Relaxed structures: I41/amd TaBO4(110) on P-1 CaGe2O5(010)

3 cells of TaBO4(110) on 2 of CaGe2O5(010), with [001] along [100]; the film is strained by +2.1% and −1.4% in the plane and −0.4% along its normal. The learned potential PET-MAD placed the film on the substrate, for up to three pairs of terminations. DFT then relaxed up to 6 Å on each side of the interface, with the rest of the substrate held and the rest of the film rigid, and the same atoms of each slab alone.

The interface (24 B, 16 Ca, 32 Ge, 176 O and 24 Ta atoms), relaxed in r2SCAN+rVV10:
272
Lattice="5.4127 0 0 -2.6146 13.4271 0 0 0 51.84" pbc="T T F"
O 2.936 3.001 6.752
O -1.078 9.715 6.752
Ca 2.663 1.067 7.894
Ge 3.402 4.178 7.896
O -0.594 5.292 7.883
Ca -1.35 7.781 7.894
Ge -0.612 10.891 7.896
O 0.805 12.006 7.883
O 2.251 5.444 8.381
O -1.763 12.158 8.381
O 4.615 0.602 8.942
O 0.602 7.316 8.942
O 3.706 2.982 9.231
O -0.308 9.696 9.231
Ge 0.632 5.426 9.28
Ge 2.031 12.14 9.28
O 0.804 3.568 9.63
O 2.203 10.281 9.63
Ge -0.19 2.079 9.743
Ge 1.209 8.793 9.743
O 1.559 1.283 10.092
O 2.958 7.997 10.092
O -0.864 5.518 10.667
O 0.535 12.232 10.667
O 1.688 5.599 11.018
O -2.325 12.312 11.018
Ca 2.558 3.341 11.123
Ge 3.172 6.541 11.069
Ca -1.456 10.054 11.123
Ge -0.841 13.254 11.069
O 4.523 1.82 11.383
O 0.51 8.533 11.383
O 2.187 0.345 12.723
O 3.586 7.058 12.723
Ge -0.388 2.42 12.925
O 1.084 3.375 12.941
Ca 0.139 5.706 12.914
Ge 1.011 9.133 12.925
O 2.483 10.089 12.941
Ca 1.538 12.419 12.914
O 3.756 3.579 13.339
O -0.258 10.292 13.339
O 5.203 1.022 13.961
O 1.19 7.736 13.961
O 2.032 5.358 14.158
O -1.982 12.072 14.158
Ge 1.476 0.223 14.508
Ge 2.175 3.579 14.508
Ge 2.875 6.936 14.508
Ge -1.838 10.293 14.508
O 2.319 1.801 14.859
O 3.718 8.514 14.859
O -0.853 6.136 15.055
O 0.546 12.85 15.055
O 0.595 3.58 15.677
O 1.994 10.294 15.677
Ca 4.211 1.453 16.103
O 3.266 3.783 16.075
Ge -0.674 4.739 16.092
Ca 0.198 8.166 16.103
O -0.747 10.497 16.075
Ge 0.725 11.452 16.092
O 0.764 0.1 16.293
O 2.163 6.814 16.293
O -0.208 5.269 17.695
O 1.191 11.982 17.695
Ge 1.231 0.63 17.896
O 2.703 1.586 17.912
Ca 1.758 3.916 17.885
Ge 2.63 7.344 17.896
O -1.311 8.299 17.912
Ca 3.157 10.63 17.885
O -0.038 1.789 18.31
O 1.361 8.502 18.31
O 2.808 5.946 18.932
O -1.205 12.66 18.932
O 3.65 3.568 19.129
O -0.363 10.282 19.129
Ge 3.794 1.79 19.479
Ge -0.919 5.146 19.479
Ge -0.22 8.503 19.479
Ge 0.48 11.86 19.479
O 3.938 0.011 19.83
O -0.076 6.724 19.83
O 0.766 4.347 20.026
O 2.165 11.06 20.026
O 2.214 1.79 20.648
O 3.613 8.504 20.648
O 4.885 1.994 21.046
O 0.871 8.707 21.046
Ge 0.944 2.949 21.063
Ca 1.816 6.377 21.074
Ge 2.343 9.663 21.063
Ca -2.197 13.09 21.074
O 3.803 5.045 21.262
O -0.217 11.763 21.27
O 1.472 3.511 22.628
O 2.864 10.196 22.639
Ca 3.391 2.083 22.899
Ge 4.208 5.594 22.883
O 0.294 6.524 22.944
Ca -0.645 8.771 22.93
Ge 0.178 12.293 22.907
O 1.686 13.217 22.899
O 2.871 6.665 23.251
O -1.168 13.366 23.251
O 4.42 4.157 23.879
O 0.389 10.839 23.883
O -0.229 1.858 24.265
Ge 0.769 3.34 24.288
O 1.146 8.562 24.311
Ge 2.158 10.032 24.294
Ge 1.258 6.716 24.626
Ge 2.644 13.402 24.568
O 2.305 2.529 24.983
O 1.368 4.854 24.997
O -1.766 9.201 25.027
O 2.772 11.55 24.986
O 0.959 13.372 25.393
O -0.365 6.702 25.554
O 0.957 0.17 25.949
Ca 3.541 4.804 26.01
O 2.453 6.844 25.957
Ge 2.418 1.109 26.054
Ca -0.538 11.171 26.094
Ge -1.52 7.883 26.269
O -0.529 8.992 27.311
O 3.039 1.639 27.57
O 0.835 2.688 27.867
O 3.794 6.951 28.022
O 1.132 11.464 28.039
O -1.111 12.525 28.033
O 4.122 3.945 28.051
O 1.787 8.422 28.096
B -0.166 3.263 28.727
B 2.729 7.647 28.844
Ta 2.531 3.018 28.884
Ta 0.079 7.81 28.894
B 0.018 12.048 28.86
Ta 2.694 12.072 29.062
O 1.75 6.756 29.544
O 0.841 4.042 29.585
O 0.895 12.97 29.645
O 4.429 2.322 29.654
O 3.635 8.453 29.73
O -0.885 11.192 29.717
O -0.434 6.213 30.241
O 0.318 0.104 30.295
O 2.175 1.718 30.315
O 3.032 4.578 30.298
O 0.428 9.071 30.343
O 2.294 10.673 30.343
Ta 1.3 5.395 31.038
B 4.006 5.402 31.02
B 1.264 0.908 31.121
Ta 3.973 0.972 31.062
Ta -1.357 9.831 31.125
B 1.346 9.873 31.149
O -0.46 4.606 31.838
O 3.067 6.224 31.825
O 2.216 0.126 31.864
O 0.322 1.684 31.886
O 2.285 9.095 31.905
O 0.403 10.647 31.906
O 3.58 2.362 32.481
O 1.69 3.941 32.479
O 0.911 6.858 32.471
O -0.967 8.433 32.497
O -1.762 11.318 32.483
O 1.758 12.894 32.462
Ta -0.063 3.159 33.264
B 2.643 3.16 33.269
B -0.033 7.636 33.269
Ta 2.674 7.634 33.264
Ta -0.002 12.11 33.264
B 2.704 12.111 33.269
O 1.69 2.372 34.061
O 3.596 3.956 34.053
O -0.986 6.848 34.061
O 0.92 8.431 34.053
O 1.751 11.323 34.061
O -1.756 12.907 34.053
O 3.027 0.134 34.656
O 4.935 1.716 34.663
O 0.352 4.61 34.656
O 2.259 6.192 34.663
O 3.088 9.085 34.656
O -0.416 10.668 34.663
B 3.981 0.921 35.448
B 1.305 5.396 35.448
B -1.37 9.872 35.448
Ta 1.276 0.923 35.453
Ta 4.013 5.399 35.453
Ta 1.337 9.874 35.453
O 4.927 0.144 36.243
O 3.036 1.694 36.248
O 2.251 4.62 36.243
O 0.36 6.169 36.248
O -0.425 9.095 36.243
O 3.097 10.645 36.248
O 0.881 2.383 36.841
O 4.403 3.93 36.836
O 3.618 6.858 36.841
O 1.727 8.406 36.836
O 0.942 11.334 36.841
O -0.948 12.881 36.836
B -0.063 3.16 37.638
Ta 2.643 3.159 37.632
Ta -0.033 7.634 37.632
B 2.674 7.636 37.638
B -0.002 12.111 37.638
Ta 2.704 12.11 37.632
O 4.396 2.372 38.429
O 0.89 3.956 38.422
O 1.72 6.848 38.429
O 3.627 8.431 38.422
O -0.955 11.323 38.429
O 0.951 12.907 38.422
O 0.321 0.134 39.024
O 2.229 1.716 39.031
O 3.058 4.61 39.024
O -0.447 6.192 39.031
O 0.382 9.085 39.024
O 2.29 10.668 39.031
B 1.275 0.921 39.816
Ta 3.982 0.923 39.822
Ta 1.306 5.399 39.822
B 4.012 5.396 39.816
Ta -1.369 9.874 39.822
B 1.336 9.872 39.816
O 2.218 0.135 40.605
O 0.332 1.706 40.608
O -0.458 4.61 40.605
O 3.069 6.181 40.608
O 2.279 9.086 40.605
O 0.394 10.657 40.608
O 3.588 2.376 41.204
O 1.7 3.942 41.203
O 0.912 6.851 41.204
O -0.976 8.418 41.203
O -1.764 11.327 41.204
O 1.761 12.894 41.203
Ta -0.062 3.16 42.01
B 2.645 3.16 41.974
B -0.03 7.636 41.974
Ta 2.675 7.636 42.01
Ta 0 12.112 42.01
B 2.707 12.112 41.974
O 1.707 2.339 42.76
O 3.583 3.984 42.758
O -0.969 6.815 42.76
O 0.907 8.46 42.758
O 1.768 11.291 42.76
O -1.769 12.935 42.758
O 3.099 0.005 43.467
O 4.867 1.837 43.464
O 0.423 4.481 43.467
O 2.191 6.312 43.464
O 3.16 8.957 43.467
O -0.484 10.788 43.464
Ta 1.282 0.923 44.083
Ta 4.019 5.399 44.083
Ta 1.343 9.874 44.083
B 3.987 0.925 44.356
B 1.311 5.401 44.356
B -1.365 9.877 44.356
O 5.143 0.373 45.089
O 2.83 1.479 45.087
O 2.467 4.848 45.089
O 0.154 5.954 45.087
O -0.209 9.324 45.089
O 2.891 10.43 45.087

The strained slab of I41/amd TaBO4(110) alone (24 B, 96 O and 24 Ta atoms), relaxed in r2SCAN+rVV10:
144
Lattice="5.4127 0 0 -2.6146 13.4271 0 0 0 30.24" pbc="T T F"
O 1.081 2.594 6.581
O 4.187 3.727 6.579
O 3.818 7.07 6.581
O 1.511 8.203 6.579
O 1.142 11.546 6.581
O -1.165 12.678 6.579
B -0.072 3.162 7.304
B 2.665 7.638 7.304
B -0.011 12.114 7.304
Ta 2.634 3.163 7.574
Ta -0.042 7.638 7.574
Ta 2.695 12.114 7.574
O 4.448 2.249 8.192
O 0.822 4.08 8.187
O 1.772 6.725 8.192
O 3.559 8.555 8.187
O -0.904 11.201 8.192
O 0.883 13.031 8.187
O 0.322 0.109 8.899
O 2.209 1.743 8.901
O 3.059 4.585 8.899
O -0.466 6.218 8.901
O 0.383 9.06 8.899
O 2.271 10.694 8.901
B 1.266 0.924 9.685
Ta 3.972 0.924 9.652
Ta 1.296 5.4 9.652
B 4.003 5.4 9.685
Ta -1.379 9.876 9.652
B 1.327 9.876 9.685
O 2.21 0.135 10.451
O 0.322 1.71 10.455
O -0.466 4.611 10.451
O 3.059 6.186 10.455
O 2.271 9.087 10.451
O 0.383 10.661 10.455
O 3.578 2.374 11.056
O 1.689 3.947 11.052
O 0.902 6.849 11.056
O -0.986 8.423 11.052
O -1.773 11.325 11.056
O 1.751 12.898 11.052
Ta -0.072 3.162 11.841
B 2.634 3.163 11.847
B -0.042 7.639 11.847
Ta 2.665 7.638 11.841
Ta -0.011 12.113 11.841
B 2.695 12.115 11.847
O 1.681 2.375 12.638
O 3.587 3.959 12.631
O -0.995 6.851 12.638
O 0.911 8.434 12.631
O 1.742 11.326 12.638
O -1.765 12.91 12.631
O 3.018 0.137 13.233
O 4.926 1.72 13.241
O 0.342 4.613 13.233
O 2.25 6.195 13.241
O 3.079 9.089 13.233
O -0.426 10.671 13.241
Ta 1.267 0.926 14.031
B 3.972 0.924 14.025
B 1.296 5.4 14.025
Ta 4.003 5.402 14.031
B -1.379 9.875 14.025
Ta 1.328 9.878 14.031
O 4.918 0.147 14.82
O 3.027 1.697 14.826
O 2.242 4.623 14.82
O 0.351 6.172 14.826
O -0.434 9.098 14.82
O 3.088 10.648 14.826
O 0.872 2.386 15.418
O 4.394 3.933 15.413
O 3.609 6.862 15.418
O 1.718 8.409 15.413
O 0.933 11.337 15.418
O -0.957 12.884 15.413
B -0.072 3.163 16.215
Ta 2.634 3.162 16.209
Ta -0.042 7.638 16.209
B 2.665 7.639 16.215
B -0.011 12.115 16.215
Ta 2.695 12.113 16.209
O 4.387 2.375 17.007
O 0.881 3.959 16.999
O 1.711 6.851 17.007
O 3.617 8.434 16.999
O -0.964 11.326 17.007
O 0.942 12.91 16.999
O 0.312 0.137 17.601
O 2.22 1.72 17.609
O 3.049 4.613 17.601
O -0.456 6.195 17.609
O 0.373 9.089 17.601
O 2.281 10.671 17.609
B 1.266 0.924 18.393
Ta 3.973 0.926 18.399
Ta 1.297 5.402 18.399
B 4.003 5.4 18.393
Ta -1.379 9.878 18.399
B 1.327 9.875 18.393
O 2.209 0.138 19.182
O 0.323 1.709 19.186
O -0.467 4.613 19.182
O 3.06 6.185 19.186
O 2.27 9.089 19.182
O 0.385 10.66 19.186
O 3.579 2.379 19.781
O 1.691 3.945 19.781
O 0.903 6.855 19.781
O -0.985 8.421 19.781
O -1.773 11.33 19.781
O 1.752 12.897 19.781
Ta -0.071 3.163 20.587
B 2.636 3.163 20.551
B -0.039 7.639 20.551
Ta 2.666 7.639 20.587
Ta -0.009 12.115 20.587
B 2.698 12.115 20.551
O 1.698 2.342 21.337
O 3.574 3.987 21.336
O -0.978 6.818 21.337
O 0.898 8.463 21.336
O 1.759 11.294 21.337
O -1.778 12.938 21.336
O 3.089 0.009 22.044
O 4.858 1.84 22.041
O 0.414 4.484 22.044
O 2.182 6.315 22.041
O 3.151 8.96 22.044
O -0.493 10.791 22.041
Ta 1.272 0.926 22.66
Ta 4.009 5.402 22.66
Ta 1.334 9.877 22.66
B 3.978 0.928 22.933
B 1.302 5.404 22.933
B -1.374 9.88 22.933
O 5.134 0.376 23.667
O 2.821 1.482 23.665
O 2.458 4.851 23.667
O 0.145 5.957 23.665
O -0.218 9.327 23.667
O 2.882 10.433 23.665
